Relaxed structures from a DFT study of interstitial O near the interface of amorphous Al2O3 on amorphous InGaZnO4

They can include metastable forms and reference structures, such as a clean host or a free molecule. Learned potentials proposed many of the starting structures, and made any amorphous part.

A periodic cell (Al52Ga20In20O158Zn20), relaxed in r2SCAN:
270
Lattice="11 0 0 0 11 0 0 0 25.6374" pbc="T T T"
O 7.624 9.48 0.241
O 0.329 9.921 0.241
Ga 8.327 3.743 0.327
In 2.607 3.947 0.491
Zn 6.974 0.251 0.692
Zn 3.618 0.535 0.711
O 5.748 7.168 0.651
Ga 5.729 5.287 1.089
O 9.008 5.321 1.084
In 3.624 7.509 1.093
O 1.439 7.719 1.14
In 9.463 9.101 1.084
O 5.912 3.23 1.184
In 10.991 6.143 1.18
O 3.875 5.381 1.321
O 3.127 2.209 1.635
O 9.1 2.654 1.628
Zn 0.001 2.889 1.65
O 3.391 9.79 1.587
O 0.433 0.969 1.76
Zn 1.515 9.644 1.85
O 0.958 4.459 2.17
O 5.811 0.286 2.309
O 9.68 7.528 2.536
O 8.839 10.577 2.532
Ga 5.837 2.102 2.579
O 6.433 5.551 2.874
Zn 8.477 5.795 2.944
Ga 10.415 0.306 3.135
O 4.365 7.697 3.096
Ga 2.885 2.018 3.43
Zn 8.876 2.842 3.539
O 0.437 9.713 3.49
In 4.34 9.882 3.477
O 1.097 6.705 3.678
O 7.185 2.038 3.843
O 4.633 2.675 3.887
Zn 5.025 4.691 3.988
Ga 1.359 4.86 3.958
Ga 10.777 7.959 3.97
O 2.941 0.343 4.127
O 9.354 4.538 4.248
In 7.477 10.921 4.247
O 1.661 2.987 4.347
Zn 2.919 7.108 4.258
In 6.092 7.331 4.315
O 10.111 1.448 4.539
O 3.227 5.176 4.542
O 6.094 9.404 4.455
O 7.979 6.917 5.027
Zn 1.638 10.175 5.02
O 2.999 8.825 5.109
Ga 5.735 2.398 5.518
O 6.194 4.205 5.535
Zn 0.11 2.902 5.628
O 8.827 10.099 5.642
O 10.71 8.103 5.762
O 0.837 4.873 5.857
O 6.652 0.912 6.028
In 8.29 4.995 5.959
O 5.086 6.795 6.115
In 2.783 4.01 6.327
O 4.127 2.3 6.542
In 9.823 0.524 6.737
Zn 0.315 6.499 6.723
In 8.739 8.236 6.67
O 0.886 10.722 6.724
In 3.91 8.279 6.915
Zn 2.744 0.887 7.052
O 1.477 2.513 7.148
O 9.7 2.637 7.053
O 4.173 10.377 7.311
Zn 5.624 5.352 7.381
O 9.44 6.255 7.373
O 1.784 7.61 7.593
O 7.426 4.46 7.791
O 7.015 8.794 7.788
Ga 0.832 9.214 7.836
In 6.374 10.829 7.756
O 3.944 4.484 7.999
O 8.419 0.427 8.37
In 8.043 2.589 8.517
Ga 4.338 2.708 8.518
O 10.126 8.91 8.47
O 6.023 1.937 8.634
In 0.236 3.109 8.74
O 3.281 1.175 9.043
Zn 8.513 5.566 9.015
O 4.174 8.281 9.007
Ga 3.837 10.176 9.216
O 5.898 6.018 9.298
O 1.923 9.754 9.299
O 10.904 1.124 9.364
O 9.458 3.892 9.618
Zn 2.266 7.57 9.573
In 6.282 8.071 9.593
O 5.612 10.456 9.845
Zn 1.609 0.563 9.948
O 1.595 3.988 10.031
Ga 9.954 7.959 10.079
O 8.319 7.068 10.234
In 9.34 0.242 10.378
O 4.456 3.39 10.4
Ga 4.669 5.253 10.395
Zn 5.971 1.435 10.547
O 0.483 7.03 10.457
O 7.931 1.79 10.649
O 3.163 6.369 10.803
Ga 2.773 3.085 11.178
O 9.709 9.41 11.264
O 2.163 1.412 11.581
In 9.154 3.157 11.635
In 1.149 5.422 11.677
O 5.89 8.3 11.668
O 3.363 9.324 11.657
Ga 4.228 7.456 12.002
O 5.325 5.821 12.12
Zn 7.368 6.437 12.051
Zn 5.208 10.136 12.061
O 5.245 1.063 12.243
O 10.975 3.693 12.321
O 10.111 1.059 12.397
O 8.021 4.649 12.476
O 2.711 4.209 12.625
Ga 0.908 1.269 12.858
Ga 2.149 9.105 13.03
Ga 9.7 8.998 13.07
O 8.214 7.864 13.246
Zn 4.334 4.716 13.486
O 3.128 7.536 13.495
O 0.423 8.331 13.462
Ga 5.951 1.815 13.722
O 0.369 5.703 13.705
O 7.777 2.087 13.848
O 1.525 10.72 13.764
O 5.825 3.634 14.041
O 5.994 10.036 14.032
Al 0.022 4.02 14.115
Al 7.648 4.032 14.097
O 0.702 2.299 14.348
Ga 6.849 8.432 14.33
O 9.44 10.137 14.497
In 9.528 1.262 14.613
O 9.379 3.706 14.839
Al 0.434 7.068 14.765
O 7.379 5.57 15.05
O 5.481 7.462 15.047
O 3.338 9.503 15.168
O 5.012 1.283 15.268
O 4.009 5.632 15.32
Al 3.613 7.497 15.281
Al 4.839 10.511 15.27
Al 1.835 10.451 15.517
O 1.892 6.835 15.703
O 2.996 3.345 15.792
O 10.003 7.421 15.779
Al 5.737 5.799 15.89
O 0.648 4.221 15.956
Al 2.396 5.042 16.028
Al 1.369 2.465 16.094
O 7.851 8.378 16.057
Al 9.641 9.296 16.092
Al 8.423 6.534 16.202
O 2.215 0.929 16.297
O 0.436 9.711 16.34
Al 4.552 2.719 16.352
O 10.507 1.836 16.528
Al 9.771 3.518 16.68
O 5.683 4.086 16.758
O 5.428 9.88 16.804
O 8.434 10.641 16.879
O 8.028 2.697 17.182
O 8.947 5.068 17.16
Al 7.093 9.527 17.206
O 3.881 7.611 17.254
O 6.813 6.277 17.359
Al 7.252 4.293 17.594
O 2.459 5.193 17.803
O 2.766 10.12 17.803
Al 8.071 1.096 17.891
O 4.321 1.866 17.889
Al 4.205 9.197 17.892
O 1.561 2.562 18.054
Al 0.987 9.591 18.07
Al 2.657 0.989 18.157
Al 2.684 6.846 18.317
O 10.349 3.505 18.498
O 1.339 7.938 18.532
O 6.582 0.433 18.638
O 10.193 9.141 18.628
Al 10.945 1.807 18.738
Al 1.161 4.291 18.675
O 6.947 8.679 18.723
O 0.895 0.208 18.856
O 0.128 5.733 18.935
O 9.382 0.952 19.033
Al 7.212 6.9 19.01
Al 9.443 5.023 19.203
O 8.943 6.827 19.227
O 7.529 4.608 19.328
Al 10.694 7.443 19.266
Al 5.154 1.477 19.443
O 4.64 9.28 19.659
Al 9.532 10.344 19.759
O 3.385 0.862 19.899
O 3.471 6.733 19.917
Al 6.436 9.966 19.95
O 6.009 6.412 20.231
O 1.935 4.229 20.344
O 6.01 2.766 20.438
O 0.546 1.92 20.495
O 8.052 10.226 20.634
Al 6.236 4.619 20.721
Al 1.042 0.194 20.759
Al 4.881 7.727 20.758
O 5.602 0.34 20.885
O 9.788 4.72 20.945
O 2.112 9.736 20.86
Al 2.989 5.476 21.046
O 0.106 7.483 21.005
Al 3.792 10.442 20.964
O 10.523 10.365 21.157
Al 1.379 3.012 21.516
O 6.274 8.752 21.486
O 4.439 4.595 21.603
Al 6.637 1.659 21.825
Al 0.075 5.787 21.802
Al 1.68 8.163 21.778
O 3.664 8.229 22.013
O 1.853 6.283 22.132
Al 7.648 9.602 22.23
O 8.302 2.338 22.259
O 7.224 4.869 22.272
Al 8.898 4.187 22.389
O 2.769 2.473 22.523
O 1.084 0.467 22.574
O 0.484 3.988 22.643
O 3.918 10.922 22.772
Al 4.215 3.41 22.914
Al 10.677 10.248 22.931
O 7.01 0.099 23.04
O 5.667 2.423 23.127
O 9.83 5.936 23.107
O 9.122 9.079 23.06
Al 2.546 0.874 23.343
O 0.82 8.843 23.295
O 5.073 6.428 23.573
Al 4.194 7.897 23.645
Al 6.627 5.753 23.702
Al 9.332 7.451 23.801
Al 5.385 10.82 23.772
Al 8.755 1.733 23.885
O 10.053 0.546 24.206
O 9.351 3.544 24.205
O 7.623 7.162 24.2
Al 0.133 3.956 24.338
O 5.413 9.111 24.265
O 4.115 3.506 24.685
O 2.881 8.032 24.775
O 2.208 0.557 25
Al 5.763 2.661 25.022
Al 1.099 8.385 25.032
O 6.734 4.595 25.083
O 5.232 0.829 25.227
O 7.548 1.949 25.188
O 1.038 5.168 25.215
Al 6.613 8.215 25.225
O 10.315 7.663 25.261
O 0.622 2.594 25.355
Al 0.498 0.759 25.527

A periodic cell (Al104Ga40In40O317Zn40, charge +1, net moment 1 μB), relaxed in HSE06:
541
Lattice="11 11 0 -11 11 0 0 0 25.6374" pbc="T T T"
O -3.419 9.466 0.223
O 7.58 9.464 0.208
O 0.273 9.91 0.232
O 0.248 20.902 0.228
Ga -2.699 3.749 0.299
Ga -2.694 14.754 0.304
In 2.585 3.955 0.491
In 2.589 14.947 0.486
O -5.31 7.195 0.632
O 5.705 7.194 0.639
Zn -4.087 11.227 0.654
Zn 6.923 11.227 0.652
Zn -7.474 11.547 0.655
Zn 3.565 11.537 0.672
In -1.589 9.074 1.05
In -1.599 20.064 1.047
Ga -5.312 5.313 1.062
O -2.012 5.321 1.07
In -0.042 6.129 1.146
In -7.431 7.517 1.064
In 3.585 7.517 1.06
O 1.397 7.703 1.114
Ga -5.31 16.31 1.069
O -2.017 16.327 1.077
In -0.046 17.133 1.143
O 1.382 18.712 1.111
O -5.159 14.223 1.174
O 5.856 14.222 1.164
O 3.839 5.397 1.286
O 3.837 16.396 1.284
O -1.928 2.679 1.613
Zn -0.016 2.879 1.609
O -7.669 9.812 1.577
O 3.343 9.804 1.585
O -7.952 13.207 1.629
O 3.077 13.205 1.631
O -1.915 13.682 1.612
Zn -0.008 13.889 1.619
O 0.379 0.947 1.72
O 0.397 11.961 1.73
Zn -9.548 9.645 1.817
Zn 1.466 9.633 1.824
O 0.918 4.463 2.179
O 0.921 15.477 2.179
O -5.185 11.28 2.325
O 5.811 11.284 2.315
O -1.349 7.529 2.518
O -2.192 10.56 2.488
O 8.796 10.559 2.477
O -1.344 18.53 2.521
Ga -5.187 13.1 2.564
Ga 5.81 13.105 2.557
O -4.618 5.574 2.852
Zn -2.559 5.792 2.919
O -4.622 16.563 2.857
Zn -2.557 16.797 2.93
O -6.706 7.705 3.071
O 4.29 7.695 3.071
Ga -0.625 11.287 3.083
Ga 10.36 11.287 3.08
Ga -8.154 13.015 3.428
Ga 2.855 13.012 3.426
Zn -2.156 2.859 3.519
O 0.408 9.713 3.486
In -6.726 9.88 3.452
In 4.269 9.87 3.467
Zn -2.152 13.85 3.517
O 0.402 20.72 3.488
O 1.057 6.704 3.702
O 1.065 17.716 3.714
O -3.84 13.044 3.822
O 7.156 13.048 3.819
O -6.398 13.659 3.874
O 4.606 13.666 3.872
Ga 1.347 4.862 3.962
Ga -0.261 7.965 3.951
Zn -6.007 15.668 3.974
Zn 5.002 15.674 3.972
Ga 1.357 15.872 3.959
Ga -0.255 18.973 3.953
In -3.616 10.9 4.14
In 7.376 10.899 4.124
O -8.092 11.344 4.126
O 2.909 11.343 4.134
O -1.711 4.552 4.262
Zn 2.874 7.108 4.255
In -4.984 7.331 4.292
In 6.008 7.322 4.281
O 1.653 14.003 4.349
O -1.703 15.541 4.261
Zn 2.884 18.118 4.263
O 1.645 2.997 4.364
O -4.98 9.388 4.414
O 6.023 9.379 4.407
O -0.895 1.45 4.482
O -0.884 12.446 4.487
O 3.208 5.174 4.562
O 3.216 16.181 4.557
O -3.112 6.916 5.031
Zn -9.395 10.181 5.024
Zn 1.607 10.168 5.026
O -3.111 17.901 4.998
O -8.034 8.83 5.13
O 2.967 8.817 5.127
O -2.254 10.065 5.517
O 8.738 10.059 5.498
Ga -5.295 13.394 5.497
Ga 5.722 13.397 5.487
O -4.836 15.2 5.527
O 6.171 15.205 5.524
Zn 0.129 13.941 5.643
Zn 0.123 2.944 5.666
O -0.373 8.106 5.745
O -0.379 19.112 5.751
O 0.847 4.896 5.88
O 6.578 11.864 5.937
O 0.854 15.893 5.878
In -2.772 16.006 5.943
In -2.769 5.015 5.954
O -4.422 11.874 5.952
O -5.94 6.836 6.131
O 5.063 6.83 6.125
In 2.796 15.02 6.347
In 2.78 4.023 6.361
In -1.225 11.526 6.498
In 9.754 11.533 6.481
In -2.343 8.234 6.593
O -6.868 13.312 6.573
O 4.153 13.311 6.568
In -2.363 19.221 6.561
Zn 0.272 6.528 6.713
O -10.202 10.726 6.714
O 0.823 10.726 6.721
Zn 0.27 17.524 6.705
In -7.135 8.296 6.924
In 3.861 8.277 6.93
O -1.272 2.593 7.04
O -1.256 13.59 7.033
Zn -8.259 11.924 7.104
Zn 2.762 11.922 7.087
O 1.487 2.521 7.184
O 1.506 13.514 7.155
O -6.834 10.388 7.32
O 4.159 10.373 7.297
Zn -5.378 5.384 7.388
O -1.612 6.303 7.375
Zn -5.378 16.386 7.385
O -1.621 17.306 7.357
O 1.732 7.674 7.609
O 1.716 18.675 7.608
In -4.646 10.831 7.692
In 6.367 10.803 7.665
O -3.576 4.427 7.788
O -3.945 8.835 7.835
O 7.057 8.8 7.82
O -3.572 15.431 7.782
Ga 0.82 9.288 7.902
Ga 0.785 20.28 7.889
O 3.975 4.487 7.998
O 3.976 15.48 7.991
O 8.432 11.41 8.149
O -2.565 11.423 8.165
In 8.084 13.548 8.512
In -2.905 13.561 8.485
Ga -6.603 13.71 8.534
Ga 4.422 13.707 8.53
O -0.871 9.042 8.621
O -4.922 12.895 8.64
O 6.083 12.868 8.649
O -0.879 20.054 8.688
In 0.226 3.017 8.795
In 0.261 14.023 8.76
Zn -2.437 5.494 9.014
O -6.81 8.303 9.012
O 4.188 8.304 9.026
Zn -2.454 16.528 8.998
O -7.678 12.173 9.102
O 3.339 12.163 9.095
Ga -7.142 10.196 9.211
Ga 3.88 10.201 9.188
O -5.099 6.086 9.304
O 5.916 6.089 9.295
O -9.053 9.778 9.299
O 1.97 9.76 9.338
O -0.038 12.117 9.543
O -0.072 1.114 9.58
O -1.567 3.784 9.646
Zn 2.248 7.568 9.578
In -4.713 8.111 9.63
In 6.28 8.121 9.647
O -1.533 14.815 9.601
Zn 2.257 18.602 9.568
O 5.69 10.356 9.796
O -5.351 10.401 9.863
O 1.647 3.88 10.018
In 9.353 10.9 9.984
In -1.637 10.959 10.007
O 1.652 14.889 10.013
Ga -1.018 7.898 10.118
Zn -9.352 11.532 10.076
Zn 1.664 11.514 10.098
O -2.676 7.042 10.222
Ga -1.027 18.904 10.192
O -2.674 18.025 10.263
Ga 4.697 5.27 10.381
O 0.472 6.904 10.392
O -6.487 14.409 10.366
O 4.531 14.424 10.355
Ga 4.692 16.276 10.397
O 0.502 17.963 10.431
Zn 6.133 12.222 10.545
Zn -4.869 12.372 10.554
O 8.083 12.485 10.592
O -2.905 12.557 10.583
O 3.211 6.397 10.77
O 3.196 17.418 10.797
Ga 2.879 14.012 11.143
Ga 2.858 2.999 11.174
O -1.279 9.37 11.278
O -1.322 20.365 11.352
In 1.168 5.288 11.603
O -7.649 9.344 11.614
In -1.741 13.928 11.639
In 1.226 16.345 11.599
In -1.817 2.812 11.746
O -8.822 12.382 11.691
O 2.225 12.4 11.68
O -5.113 8.431 11.893
O 3.377 9.344 11.854
Zn -3.44 6.26 11.967
Ga -6.779 7.493 11.992
Ga 4.2 7.474 12.006
O 5.876 8.433 11.973
Zn -3.482 17.217 11.994
O -5.605 5.916 12.085
O 5.42 5.878 12.063
Zn -5.949 10.297 12.086
O -5.704 12.19 12.238
O 5.264 12.174 12.233
O -0.045 3.602 12.295
O -0.091 14.853 12.297
O -2.898 4.501 12.394
Zn 5 10.291 12.386
O -2.965 15.429 12.412
O 2.821 4.219 12.519
O 2.857 15.226 12.491
O -0.796 12.151 12.659
O -0.874 0.995 12.809
Ga 0.93 1.284 13.017
Ga -8.827 9.156 13.016
Ga 1.026 12.278 13.034
Ga -1.212 8.934 13.071
O -2.731 7.773 13.196
Ga -1.278 19.953 13.166
Ga 2.283 9.124 13.342
O -2.723 18.715 13.271
Zn 4.375 4.763 13.441
O 0.535 8.29 13.391
Zn 4.368 15.784 13.449
O 0.51 19.301 13.358
O 3.223 7.355 13.524
O 0.541 5.601 13.615
O 3.264 18.683 13.562
Ga -4.34 8.438 13.745
Ga 5.961 12.963 13.695
O 0.792 16.648 13.706
Ga 6.651 8.397 13.784
O -9.356 10.712 13.845
Ga -5.027 12.852 13.782
O 7.811 13.15 13.765
O 1.522 10.762 13.94
O -4.985 10.126 13.997
O -3.201 13.088 13.98
O 5.878 14.762 14.019
Al -3.266 4.033 14.055
Al 0.062 3.974 14.085
O 6.248 10.157 14.084
O -5.147 14.677 14.059
Al -3.282 14.969 14.089
Al 0.095 15.075 14.084
O 0.976 13.543 14.319
O 0.984 2.469 14.361
O -1.546 9.996 14.512
Al 0.651 6.983 14.611
O 9.532 9.901 14.715
In -1.478 12.137 14.671
Al 0.694 18.061 14.651
O -1.581 3.825 14.845
In 9.303 12.029 14.809
O -1.547 14.875 14.835
O -3.578 5.575 15.01
O -3.58 16.52 15.04
O 3.09 9.221 15.122
O 5.717 7.568 15.235
O -5.295 7.652 15.232
O 4.103 5.661 15.327
Al 3.616 7.484 15.328
O -7.507 9.547 15.29
O -5.916 12.289 15.349
O 4.116 16.757 15.276
Al -7.291 7.609 15.36
Al -5.982 10.511 15.383
O 5.307 12.424 15.381
O -0.801 7.277 15.54
Al -9.03 10.453 15.583
O -0.767 18.228 15.601
O 1.953 6.747 15.731
Al 1.941 10.435 15.698
Al 6.17 10.902 15.688
Al -5.194 5.719 15.84
O 3.081 14.451 15.816
Al -5.212 16.656 15.836
O 2.029 17.927 15.757
O 3.048 3.376 15.858
Al -2.33 6.461 15.957
Al -1.226 9.031 15.993
Al 2.458 16.12 16.047
Al -2.34 17.456 15.964
Al 1.391 2.508 16.107
O 0.654 4.253 16.053
Al 2.436 5.031 16.084
Al 1.419 13.562 16.077
O 0.69 15.314 16.068
O -2.854 8.159 16.245
O 7.804 11.319 16.224
Al -1.139 19.932 16.213
O -8.784 11.965 16.34
O 2.236 12.027 16.309
O 0.607 20.576 16.321
O 0.435 9.672 16.387
O -0.466 12.917 16.416
Al -6.434 13.707 16.412
Al 4.593 13.765 16.398
O -2.822 19.168 16.363
O -0.489 1.873 16.476
O -2.795 11.332 16.455
Al -1.203 3.579 16.662
Al -1.186 14.597 16.659
O 5.524 9.713 16.798
O -5.278 15.047 16.767
O 5.729 15.12 16.756
Al -4.46 8.234 16.948
Al 6.497 8.166 16.931
O -5.428 9.775 16.875
O -2.259 10.307 17.059
O -2.084 5.164 17.163
O -2.951 13.839 17.249
O 8.055 13.829 17.238
O -2.079 16.164 17.178
O 3.935 7.645 17.283
O -7.032 7.69 17.318
O -4.403 6.396 17.384
O -4.411 17.327 17.392
Al -3.732 4.356 17.606
Al -3.747 15.38 17.606
O 2.707 10.171 17.673
Al 4.161 9.295 17.831
O -8.206 10.189 17.828
Al 7.875 12.172 17.767
O 2.519 16.258 17.824
O 2.496 5.201 17.854
Al -6.764 9.302 17.944
O 4.286 12.954 17.921
Al -3.104 12.307 18.025
O -6.718 12.909 17.952
O 1.523 2.575 18.066
Al 0.954 9.59 18.111
Al 2.627 12.068 18.143
O 1.541 13.615 18.062
Al 1.062 20.595 18.054
Al -8.371 12.051 18.185
Al 2.717 6.863 18.337
Al 2.737 17.902 18.349
O -0.848 20.098 18.374
O -0.691 3.529 18.487
O -0.674 14.539 18.482
Al -0.135 1.798 18.631
O 1.378 7.948 18.565
O 6.467 11.535 18.625
Al 1.166 15.345 18.617
O 1.37 18.968 18.589
Al 1.141 4.306 18.657
O -4.245 8.506 18.73
O 6.719 8.465 18.703
O -0.753 9.123 18.716
O -4.507 11.565 18.716
O 9.305 11.823 18.735
Al -0.072 12.848 18.735
O -10.164 11.194 18.812
O 0.873 11.241 18.845
O 0.12 5.753 18.921
O -1.658 11.967 18.948
O 0.111 16.767 18.862
Al -3.795 6.785 19.149
Al -1.546 5.064 19.218
Al -1.546 16.063 19.206
Al -3.802 17.77 19.156
Al -0.311 18.444 19.25
O -3.536 4.755 19.32
O -2.056 6.84 19.325
Al -0.299 7.45 19.314
O -3.525 15.748 19.331
O -2.06 17.85 19.331
Al -5.909 12.516 19.514
Al 5.113 12.515 19.46
O 4.535 9.344 19.613
Al 9.484 10.291 19.584
O -6.417 9.348 19.698
Al -1.504 10.362 19.712
Al -4.602 9.967 19.842
Al 6.369 9.958 19.764
O 3.465 6.722 19.939
O -7.684 11.909 19.94
O 3.345 11.887 19.874
O 3.478 17.761 19.95
O 1.88 4.231 20.348
O 1.887 15.284 20.33
O 0.439 1.912 20.43
O -5.037 6.395 20.366
O 5.951 6.382 20.367
O 8.001 10.14 20.449
O 5.983 13.809 20.445
O -2.999 10.204 20.544
O 0.506 12.946 20.485
O -5.004 13.805 20.463
Al 4.84 7.762 20.726
Al -10.032 11.195 20.697
Al -6.127 7.768 20.782
O -8.933 9.76 20.848
Al 0.989 11.215 20.753
Al -4.849 15.623 20.804
Al 6.16 15.629 20.788
O -1.237 4.713 20.945
O 2.064 9.764 20.855
Al 3.758 10.472 20.935
O -5.446 11.36 20.918
O 5.575 11.355 20.86
O -1.219 15.71 20.931
O 0.108 7.473 21.036
Al -7.251 10.473 20.979
O 0.103 18.487 20.976
O -0.553 21.33 21.023
Al 2.951 5.467 21.06
O -0.556 10.431 21.142
Al 2.962 16.502 21.06
O 6.191 8.794 21.426
Al 1.289 2.989 21.473
O -4.764 8.783 21.483
Al 1.344 14.046 21.488
O 4.374 4.56 21.643
O 4.379 15.585 21.637
Al 0.059 5.776 21.819
Al 1.664 8.173 21.783
Al -4.397 12.665 21.836
Al 6.597 12.667 21.802
Al 0.058 16.796 21.797
Al 1.659 19.182 21.762
O 3.614 8.241 21.996
O -7.378 8.262 22.015
Al 7.592 9.619 22.09
O 1.824 17.308 22.14
O 1.832 6.272 22.156
Al -3.387 9.63 22.168
O 8.262 13.345 22.234
O -3.813 4.855 22.304
O -2.734 13.352 22.255
O -3.808 15.854 22.307
Al -2.13 4.197 22.391
Al -2.119 15.211 22.388
O -10.026 11.467 22.505
O -8.326 13.453 22.513
O 2.713 13.472 22.508
O 0.428 3.97 22.628
O 1.026 11.476 22.563
O 0.462 15.011 22.635
O 3.878 10.942 22.743
O -7.153 10.935 22.777
Al -0.408 21.23 22.834
Al -0.373 10.257 22.907
Al -6.867 14.357 22.922
Al 4.164 14.38 22.917
O -1.924 9.085 23.015
O 9.051 9.072 22.951
O -4.006 11.114 23.025
O 6.998 11.104 22.973
O -1.21 5.935 23.096
O -5.398 13.392 23.133
O 5.619 13.398 23.119
O -1.219 16.948 23.064
O 0.777 8.861 23.284
Al -8.564 11.848 23.3
Al 2.494 11.867 23.318
O 0.754 19.858 23.26
O -5.958 6.467 23.585
O 5.038 6.451 23.599
Al -6.851 7.928 23.642
Al 4.152 7.915 23.623
Al -4.414 5.768 23.708
Al -5.655 10.849 23.734
Al 5.364 10.834 23.711
Al -4.418 16.758 23.712
Al -1.722 18.468 23.743
Al -1.709 7.461 23.765
Al -2.29 12.736 23.872
Al 8.696 12.72 23.85
O -1.696 3.538 24.191
O -3.411 7.17 24.188
O -5.636 9.143 24.249
O 5.372 9.13 24.225
O -0.997 11.545 24.195
O 9.98 11.516 24.152
O -1.672 14.551 24.196
O -3.414 18.162 24.181
Al 0.092 3.919 24.321
Al 0.114 14.931 24.325
O -6.941 14.476 24.685
O 4.076 14.481 24.68
O 2.841 8.051 24.761
O 2.824 19.054 24.761
Al 1.052 8.394 25.012
O -8.886 11.52 24.954
O 2.159 11.537 24.972
Al 5.723 13.642 25.015
Al -5.285 13.651 25.025
Al 1.033 19.396 25
O -4.303 4.621 25.099
O -4.306 15.613 25.105
O 1 5.111 25.217
O -0.723 7.66 25.23
Al -4.441 8.223 25.187
Al 6.559 8.218 25.177
O -5.808 11.818 25.226
O 5.204 11.807 25.203
O -3.493 12.968 25.176
O 7.506 12.952 25.167
O 1.009 16.133 25.218
O -0.737 18.659 25.209
O 0.544 2.55 25.322
O 0.591 13.573 25.333
Al 0.409 0.728 25.484
Al 0.451 11.745 25.5
